Relaxed structures from a DFT study of SiHOC(CH3)(CHC(CH3)(O)) adsorbed on Si-terminated CoSi2(111)

They can include metastable forms and reference structures, such as a clean host or a free molecule. Learned potentials proposed many of the starting structures, and made any amorphous part.

A slab (C5Co36H8O2Si73), relaxed in rev-vdW-DF2 with the first 54 atoms held:
124
Lattice="11.3475 0 0 -5.6737 9.8272 0 0 0 27.5" pbc="T T F"
Si 0 2.184 6
Si 3.783 2.184 6
Si 7.565 2.184 6
Si -1.891 5.46 6
Si 1.891 5.46 6
Si 5.674 5.46 6
Si -3.782 8.735 6
Si 0 8.735 6
Si 3.783 8.735 6
Co 1.891 1.092 6.772
Co 5.674 1.092 6.772
Co 9.456 1.092 6.772
Co 0 4.368 6.772
Co 3.783 4.368 6.772
Co 7.565 4.368 6.772
Co -1.891 7.643 6.772
Co 1.891 7.643 6.772
Co 5.674 7.643 6.772
Si 0 0 7.544
Si 3.783 0 7.544
Si 7.565 0 7.544
Si -1.891 3.276 7.544
Si 1.891 3.276 7.544
Si 5.674 3.276 7.544
Si -3.783 6.552 7.544
Si 0 6.552 7.544
Si 3.783 6.552 7.544
Si 1.891 1.092 9.088
Si 5.674 1.092 9.088
Si 9.456 1.092 9.088
Si 0 4.368 9.088
Si 3.783 4.368 9.088
Si 7.565 4.368 9.088
Si -1.891 7.643 9.088
Si 1.891 7.643 9.088
Si 5.674 7.643 9.088
Co 0 0 9.861
Co 3.783 0 9.861
Co 7.565 0 9.861
Co -1.891 3.276 9.861
Co 1.891 3.276 9.861
Co 5.674 3.276 9.861
Co -3.783 6.552 9.861
Co 0 6.552 9.861
Co 3.783 6.552 9.861
Si 0 2.184 10.633
Si 3.783 2.184 10.633
Si 7.565 2.184 10.633
Si -1.891 5.46 10.633
Si 1.891 5.46 10.633
Si 5.674 5.46 10.633
Si -3.782 8.735 10.633
Si 0 8.735 10.633
Si 3.783 8.735 10.633
Si -1.863 3.283 12.183
Si 1.916 3.265 12.187
Si 5.703 3.265 12.186
Si -3.744 6.547 12.192
Si 0.017 6.538 12.186
Si 3.805 6.542 12.183
Si -5.629 9.823 12.193
Si -1.861 9.812 12.191
Si 1.902 9.805 12.187
Co 0.025 2.181 12.942
Co 3.809 2.178 12.93
Co 7.588 2.165 12.932
Co 1.913 5.446 12.932
Co 5.695 5.454 12.93
Co 3.814 8.732 12.915
Co -1.866 5.463 12.984
Co -3.739 8.73 12.959
Co 0.006 8.713 12.971
Si 1.911 1.09 13.713
Si 5.688 1.079 13.707
Si 9.475 1.087 13.686
Si 0.018 4.369 13.728
Si 3.799 4.362 13.702
Si 7.582 4.361 13.677
Si 1.913 7.633 13.671
Si 5.701 7.637 13.681
Si -1.876 7.628 13.8
Si 3.808 2.196 15.221
Si 7.558 2.163 15.227
Si 1.928 5.451 15.237
Si 5.677 5.45 15.245
Si 3.814 8.742 15.213
Si 0.01 2.203 15.25
Si -1.844 5.468 15.319
Si -3.747 8.725 15.28
Si -0.006 8.706 15.297
Co 7.572 4.359 15.949
Co 1.937 7.649 15.949
Co 1.893 1.103 16.026
Co 5.684 1.082 16.023
Co 9.475 1.098 15.987
Co 3.795 4.363 16.016
Co 5.69 7.642 15.969
Co 0.068 4.376 16.088
Co -1.9 7.644 16.227
Si 3.778 0.08 16.642
Si 1.921 9.823 16.631
Si 5.672 9.81 16.643
Si 9.366 3.244 16.714
Si 1.956 3.265 16.707
Si 5.687 3.284 16.667
Si 7.52 6.517 16.699
Si 0.113 6.568 16.734
Si 3.808 6.562 16.661
Si -0.314 4.029 18.243
C -1.656 7.525 18.306
O 7.545 6.489 18.527
C -0.337 6.692 18.621
H -1.426 8.521 18.732
C -2.792 7.019 19.093
H -0.001 2.958 19.239
O -0.606 5.388 19.177
H 0.869 8.404 19.171
C 0.64 7.394 19.541
H 1.583 6.827 19.585
C -2.798 7.032 20.582
H 0.231 7.469 20.563
H -2.186 6.176 20.921
H -3.817 6.917 20.969
H -2.331 7.945 20.973

A slab (C5Co36H8O2Si73), relaxed in rev-vdW-DF2 with the first 54 atoms held:
124
Lattice="11.3475 0 0 -5.6737 9.8272 0 0 0 27.5" pbc="T T F"
Si 0 2.184 6
Si 3.783 2.184 6
Si 7.565 2.184 6
Si -1.891 5.46 6
Si 1.891 5.46 6
Si 5.674 5.46 6
Si -3.782 8.735 6
Si 0 8.735 6
Si 3.783 8.735 6
Co 1.891 1.092 6.772
Co 5.674 1.092 6.772
Co 9.456 1.092 6.772
Co 0 4.368 6.772
Co 3.783 4.368 6.772
Co 7.565 4.368 6.772
Co -1.891 7.643 6.772
Co 1.891 7.643 6.772
Co 5.674 7.643 6.772
Si 0 0 7.544
Si 3.783 0 7.544
Si 7.565 0 7.544
Si -1.891 3.276 7.544
Si 1.891 3.276 7.544
Si 5.674 3.276 7.544
Si -3.783 6.552 7.544
Si 0 6.552 7.544
Si 3.783 6.552 7.544
Si 1.891 1.092 9.088
Si 5.674 1.092 9.088
Si 9.456 1.092 9.088
Si 0 4.368 9.088
Si 3.783 4.368 9.088
Si 7.565 4.368 9.088
Si -1.891 7.643 9.088
Si 1.891 7.643 9.088
Si 5.674 7.643 9.088
Co 0 0 9.861
Co 3.783 0 9.861
Co 7.565 0 9.861
Co -1.891 3.276 9.861
Co 1.891 3.276 9.861
Co 5.674 3.276 9.861
Co -3.783 6.552 9.861
Co 0 6.552 9.861
Co 3.783 6.552 9.861
Si 0 2.184 10.633
Si 3.783 2.184 10.633
Si 7.565 2.184 10.633
Si -1.891 5.46 10.633
Si 1.891 5.46 10.633
Si 5.674 5.46 10.633
Si -3.782 8.735 10.633
Si 0 8.735 10.633
Si 3.783 8.735 10.633
Si 0.04 0.01 12.195
Si -1.86 3.273 12.196
Si 1.907 3.268 12.181
Si 5.694 3.267 12.181
Si -3.737 6.536 12.184
Si 0.015 6.528 12.182
Si 3.783 6.519 12.19
Si -1.87 9.812 12.18
Si 1.917 9.809 12.182
Co 3.801 2.171 12.929
Co 7.582 2.166 12.915
Co 5.7 5.453 12.928
Co -3.755 8.727 12.935
Co 0.018 8.722 12.932
Co 3.821 8.721 12.917
Co 0.027 2.198 12.975
Co -1.856 5.44 12.987
Co 1.876 5.428 13.011
Si 1.91 7.636 13.649
Si 1.913 1.092 13.71
Si 5.685 1.081 13.689
Si 9.475 1.085 13.681
Si 3.799 4.356 13.674
Si 7.584 4.356 13.698
Si -1.868 7.633 13.715
Si 5.703 7.633 13.688
Si -0.001 4.355 13.837
Si 3.822 2.187 15.228
Si 7.549 2.163 15.202
Si 5.691 5.455 15.22
Si -3.741 8.739 15.235
Si 3.826 8.719 15.214
Si 0.016 8.752 15.232
Si 0.033 2.201 15.303
Si -1.864 5.484 15.31
Si 1.85 5.405 15.357
Co 1.935 7.653 15.911
Co 1.924 1.11 16.015
Co 5.694 1.085 16.005
Co 9.467 1.063 15.975
Co 3.816 4.369 15.956
Co 7.569 4.371 15.999
Co 5.728 7.64 15.998
Co -1.857 7.679 16.067
Co -0.072 4.298 16.3
Si 9.332 3.183 16.588
Si 3.817 6.558 16.599
Si -5.657 9.817 16.606
Si 1.91 9.817 16.645
Si 3.814 0.068 16.707
Si 5.686 3.273 16.659
Si 7.538 6.501 16.744
Si 0.078 6.639 16.699
Si 2.014 3.278 16.798
Si -2.239 7.739 18.246
O 1.781 3.642 18.471
C -0.365 4.846 18.472
C 0.404 3.677 18.575
C 0.018 6.306 18.609
H 0.18 1.533 18.727
H -1.42 4.692 18.725
H 2.123 6.045 19.04
C -0.157 2.454 19.23
O -1.101 7.005 19.213
H -3.132 8.451 19.208
H -1.253 2.457 19.292
C 1.252 6.58 19.441
H 1.47 7.659 19.443
H 0.261 2.432 20.252
H 1.083 6.245 20.477

A slab (C5Co36H8O2Si73), relaxed in rev-vdW-DF2 with the first 54 atoms held:
124
Lattice="11.3475 0 0 -5.6737 9.8272 0 0 0 27.5" pbc="T T F"
Si 0 2.184 6
Si 3.783 2.184 6
Si 7.565 2.184 6
Si -1.891 5.46 6
Si 1.891 5.46 6
Si 5.674 5.46 6
Si -3.782 8.735 6
Si 0 8.735 6
Si 3.783 8.735 6
Co 1.891 1.092 6.772
Co 5.674 1.092 6.772
Co 9.456 1.092 6.772
Co 0 4.368 6.772
Co 3.783 4.368 6.772
Co 7.565 4.368 6.772
Co -1.891 7.643 6.772
Co 1.891 7.643 6.772
Co 5.674 7.643 6.772
Si 0 0 7.544
Si 3.783 0 7.544
Si 7.565 0 7.544
Si -1.891 3.276 7.544
Si 1.891 3.276 7.544
Si 5.674 3.276 7.544
Si -3.783 6.552 7.544
Si 0 6.552 7.544
Si 3.783 6.552 7.544
Si 1.891 1.092 9.088
Si 5.674 1.092 9.088
Si 9.456 1.092 9.088
Si 0 4.368 9.088
Si 3.783 4.368 9.088
Si 7.565 4.368 9.088
Si -1.891 7.643 9.088
Si 1.891 7.643 9.088
Si 5.674 7.643 9.088
Co 0 0 9.861
Co 3.783 0 9.861
Co 7.565 0 9.861
Co -1.891 3.276 9.861
Co 1.891 3.276 9.861
Co 5.674 3.276 9.861
Co -3.783 6.552 9.861
Co 0 6.552 9.861
Co 3.783 6.552 9.861
Si 0 2.184 10.633
Si 3.783 2.184 10.633
Si 7.565 2.184 10.633
Si -1.891 5.46 10.633
Si 1.891 5.46 10.633
Si 5.674 5.46 10.633
Si -3.782 8.735 10.633
Si 0 8.735 10.633
Si 3.783 8.735 10.633
Si -1.876 3.271 12.198
Si 1.913 3.264 12.187
Si 5.696 3.264 12.179
Si -3.76 6.532 12.188
Si 0.015 6.537 12.187
Si 3.807 6.538 12.187
Si -5.648 9.806 12.19
Si -1.871 9.806 12.184
Si 1.911 9.822 12.194
Co 0.018 2.169 12.928
Co 3.8 2.166 12.93
Co 5.696 5.442 12.95
Co 1.91 5.452 12.939
Co 0.019 8.724 12.933
Co 3.801 8.725 12.938
Co 7.577 2.181 12.953
Co -1.876 5.452 12.964
Co -3.759 8.713 12.95
Si 1.901 1.075 13.697
Si 5.685 1.084 13.712
Si 9.467 1.088 13.707
Si 0.011 4.359 13.705
Si 3.8 4.353 13.685
Si 7.584 4.368 13.743
Si -1.875 7.634 13.731
Si 1.904 7.636 13.705
Si 5.694 7.629 13.695
Si 0.015 2.181 15.232
Si 3.747 2.166 15.209
Si 1.917 5.441 15.237
Si 0.011 8.735 15.231
Si 3.801 8.727 15.246
Si 7.557 2.195 15.262
Si 5.68 5.449 15.253
Si -1.908 5.488 15.296
Si -3.756 8.713 15.276
Co 1.88 1.078 16.005
Co 5.671 1.089 16.03
Co 9.455 1.09 16.015
Co 3.799 4.342 15.99
Co 0.007 4.376 16.004
Co 1.894 7.64 16.013
Co 5.693 7.629 15.989
Co 7.572 4.391 16.053
Co -1.861 7.674 16.093
Si -1.83 3.255 16.628
Si 3.787 6.546 16.642
Si 1.9 9.821 16.636
Si 3.763 0.08 16.709
Si 5.59 3.208 16.724
Si 1.885 3.27 16.673
Si 0.065 6.506 16.713
Si 5.661 9.825 16.673
Si -3.763 6.588 16.852
O 6.535 4.082 17.886
Si -1.403 7.885 18.244
C -3.626 6.462 18.888
H 7.771 1.874 18.961
C 7.307 3.967 19.029
H -0.383 8.567 19.093
H 5.58 6.536 19.248
H 6.352 8.14 19.154
O -2.48 7.249 19.317
C 7.919 5.087 19.45
C 6.481 7.108 19.513
C 7.358 2.62 19.661
H 6.344 2.283 19.935
H -2.774 5.024 20.323
H 7.981 2.643 20.563
H 6.589 7.119 20.61

A slab (C5Co36H8O2Si73), relaxed in rev-vdW-DF2 with the first 54 atoms held:
124
Lattice="11.3475 0 0 -5.6737 9.8272 0 0 0 27.5" pbc="T T F"
Si 0 2.184 6
Si 3.783 2.184 6
Si 7.565 2.184 6
Si -1.891 5.46 6
Si 1.891 5.46 6
Si 5.674 5.46 6
Si -3.782 8.735 6
Si 0 8.735 6
Si 3.783 8.735 6
Co 1.891 1.092 6.772
Co 5.674 1.092 6.772
Co 9.456 1.092 6.772
Co 0 4.368 6.772
Co 3.783 4.368 6.772
Co 7.565 4.368 6.772
Co -1.891 7.643 6.772
Co 1.891 7.643 6.772
Co 5.674 7.643 6.772
Si 0 0 7.544
Si 3.783 0 7.544
Si 7.565 0 7.544
Si -1.891 3.276 7.544
Si 1.891 3.276 7.544
Si 5.674 3.276 7.544
Si -3.783 6.552 7.544
Si 0 6.552 7.544
Si 3.783 6.552 7.544
Si 1.891 1.092 9.088
Si 5.674 1.092 9.088
Si 9.456 1.092 9.088
Si 0 4.368 9.088
Si 3.783 4.368 9.088
Si 7.565 4.368 9.088
Si -1.891 7.643 9.088
Si 1.891 7.643 9.088
Si 5.674 7.643 9.088
Co 0 0 9.861
Co 3.783 0 9.861
Co 7.565 0 9.861
Co -1.891 3.276 9.861
Co 1.891 3.276 9.861
Co 5.674 3.276 9.861
Co -3.783 6.552 9.861
Co 0 6.552 9.861
Co 3.783 6.552 9.861
Si 0 2.184 10.633
Si 3.783 2.184 10.633
Si 7.565 2.184 10.633
Si -1.891 5.46 10.633
Si 1.891 5.46 10.633
Si 5.674 5.46 10.633
Si -3.782 8.735 10.633
Si 0 8.735 10.633
Si 3.783 8.735 10.633
Si 1.912 3.25 12.192
Si -1.864 3.258 12.195
Si 5.708 3.255 12.195
Si -3.75 6.538 12.191
Si 0.026 6.536 12.183
Si 3.813 6.535 12.181
Si -5.648 9.812 12.183
Si -1.86 9.821 12.184
Si 1.924 9.822 12.176
Co 0.018 2.164 12.948
Co 3.806 2.176 12.938
Co -1.861 5.448 12.948
Co 1.91 5.431 12.937
Co 5.706 5.439 12.937
Co -3.748 8.729 12.934
Co 0.023 8.73 12.945
Co 7.597 2.17 12.958
Co 3.811 8.726 12.959
Si 1.913 7.632 13.619
Si 1.912 1.084 13.702
Si 5.697 1.085 13.696
Si 9.47 1.074 13.742
Si 0.017 4.349 13.72
Si 3.805 4.368 13.703
Si 7.588 4.354 13.72
Si -1.867 7.635 13.698
Si 5.696 7.632 13.673
Si 3.803 2.197 15.245
Si -3.74 8.725 15.23
Si 0 2.155 15.257
Si 7.588 2.162 15.286
Si 1.905 5.432 15.26
Si 5.703 5.449 15.262
Si -1.879 5.454 15.252
Si 3.794 8.75 15.304
Si 0.006 8.755 15.27
Co 1.88 7.617 15.849
Co 5.704 7.632 15.944
Co 1.904 1.095 16.005
Co 5.684 1.104 15.989
Co 0.002 4.331 16.038
Co 3.8 4.397 16.007
Co 7.59 4.353 16.03
Co -1.877 7.638 16.012
Co 9.45 1.106 16.108
Si 0.011 6.54 16.617
Si 3.79 0.007 16.655
Si -1.898 3.305 16.732
Si 1.926 3.279 16.652
Si 5.664 3.292 16.677
Si -3.783 6.551 16.667
Si -5.59 9.749 16.702
Si 3.794 6.619 16.769
Si 1.868 9.764 16.805
Si 9.945 1.046 18.269
O 3.625 7.058 18.402
C 1.953 9.561 18.827
H 2.041 4.964 19.033
H 6.765 1.717 19.12
H 5.585 0.387 19.207
H -0.521 1.832 19.183
C 2.476 7.057 19.151
O 8.936 0.199 19.259
C 1.716 8.164 19.311
C 6.613 0.683 19.464
C 2.175 5.746 19.8
H 0.827 8.036 19.935
H 3.025 5.434 20.427
H 1.269 5.798 20.417
H 6.735 0.654 20.56

A slab (C5Co36H8O2Si73), relaxed in rev-vdW-DF2 with the first 54 atoms held:
124
Lattice="11.3475 0 0 -5.6737 9.8272 0 0 0 27.5" pbc="T T F"
Si 0 2.184 6
Si 3.783 2.184 6
Si 7.565 2.184 6
Si -1.891 5.46 6
Si 1.891 5.46 6
Si 5.674 5.46 6
Si -3.782 8.735 6
Si 0 8.735 6
Si 3.783 8.735 6
Co 1.891 1.092 6.772
Co 5.674 1.092 6.772
Co 9.456 1.092 6.772
Co 0 4.368 6.772
Co 3.783 4.368 6.772
Co 7.565 4.368 6.772
Co -1.891 7.643 6.772
Co 1.891 7.643 6.772
Co 5.674 7.643 6.772
Si 0 0 7.544
Si 3.783 0 7.544
Si 7.565 0 7.544
Si -1.891 3.276 7.544
Si 1.891 3.276 7.544
Si 5.674 3.276 7.544
Si -3.783 6.552 7.544
Si 0 6.552 7.544
Si 3.783 6.552 7.544
Si 1.891 1.092 9.088
Si 5.674 1.092 9.088
Si 9.456 1.092 9.088
Si 0 4.368 9.088
Si 3.783 4.368 9.088
Si 7.565 4.368 9.088
Si -1.891 7.643 9.088
Si 1.891 7.643 9.088
Si 5.674 7.643 9.088
Co 0 0 9.861
Co 3.783 0 9.861
Co 7.565 0 9.861
Co -1.891 3.276 9.861
Co 1.891 3.276 9.861
Co 5.674 3.276 9.861
Co -3.783 6.552 9.861
Co 0 6.552 9.861
Co 3.783 6.552 9.861
Si 0 2.184 10.633
Si 3.783 2.184 10.633
Si 7.565 2.184 10.633
Si -1.891 5.46 10.633
Si 1.891 5.46 10.633
Si 5.674 5.46 10.633
Si -3.782 8.735 10.633
Si 0 8.735 10.633
Si 3.783 8.735 10.633
Si -1.875 3.264 12.181
Si 1.916 3.268 12.184
Si 5.685 3.295 12.182
Si -3.773 6.54 12.183
Si 0.021 6.541 12.182
Si 3.819 6.547 12.196
Si -5.643 9.813 12.18
Si -1.883 9.81 12.189
Si 1.942 9.812 12.193
Co 0.025 2.179 12.932
Co 3.795 2.174 12.941
Co 7.572 2.18 12.922
Co -1.875 5.444 12.925
Co 1.907 5.458 12.927
Co 0.038 8.73 12.918
Co 5.692 5.477 12.999
Co -3.78 8.713 12.98
Co 3.84 8.719 12.984
Si 1.892 1.078 13.705
Si 5.682 1.087 13.677
Si 9.47 1.095 13.662
Si 0.018 4.366 13.692
Si 3.794 4.367 13.696
Si 7.578 4.367 13.715
Si -1.87 7.633 13.652
Si 1.922 7.64 13.699
Si 5.7 7.632 13.836
Si 0.007 2.208 15.23
Si 3.741 2.169 15.237
Si 7.524 2.211 15.222
Si -1.855 5.438 15.218
Si 1.895 5.459 15.229
Si 0.042 8.742 15.216
Si 5.721 5.465 15.332
Si -3.779 8.711 15.298
Si 3.857 8.742 15.313
Co 9.416 1.139 15.93
Co -1.83 7.644 15.918
Co 1.855 1.077 16.019
Co 5.659 1.095 15.976
Co 0.016 4.382 16.012
Co 3.78 4.367 15.987
Co 1.931 7.654 16.005
Co 7.621 4.351 16.072
Co 5.73 7.657 16.298
Si 7.549 0.017 16.61
Si 3.757 6.525 16.636
Si -1.89 9.824 16.613
Si 5.568 3.221 16.725
Si -1.842 3.272 16.666
Si 1.887 3.278 16.677
Si -3.601 6.509 16.705
Si 0.038 6.569 16.652
Si 11.244 0.147 16.769
H -3.974 8.701 18.197
Si 7.126 4.057 18.251
C 6.679 7.865 18.36
O 5.142 9.63 18.423
C 7.472 6.631 18.639
C 5.384 8.3 18.655
O 6.745 5.477 19.072
H 3.369 7.817 19.245
H 7.562 3.051 19.27
H -2.113 7.748 19.256
H -1.998 5.989 19.498
C -2.679 6.853 19.55
H 4.603 6.558 19.645
C 4.405 7.634 19.564
H -3.021 6.968 20.592
H 4.528 8.091 20.563
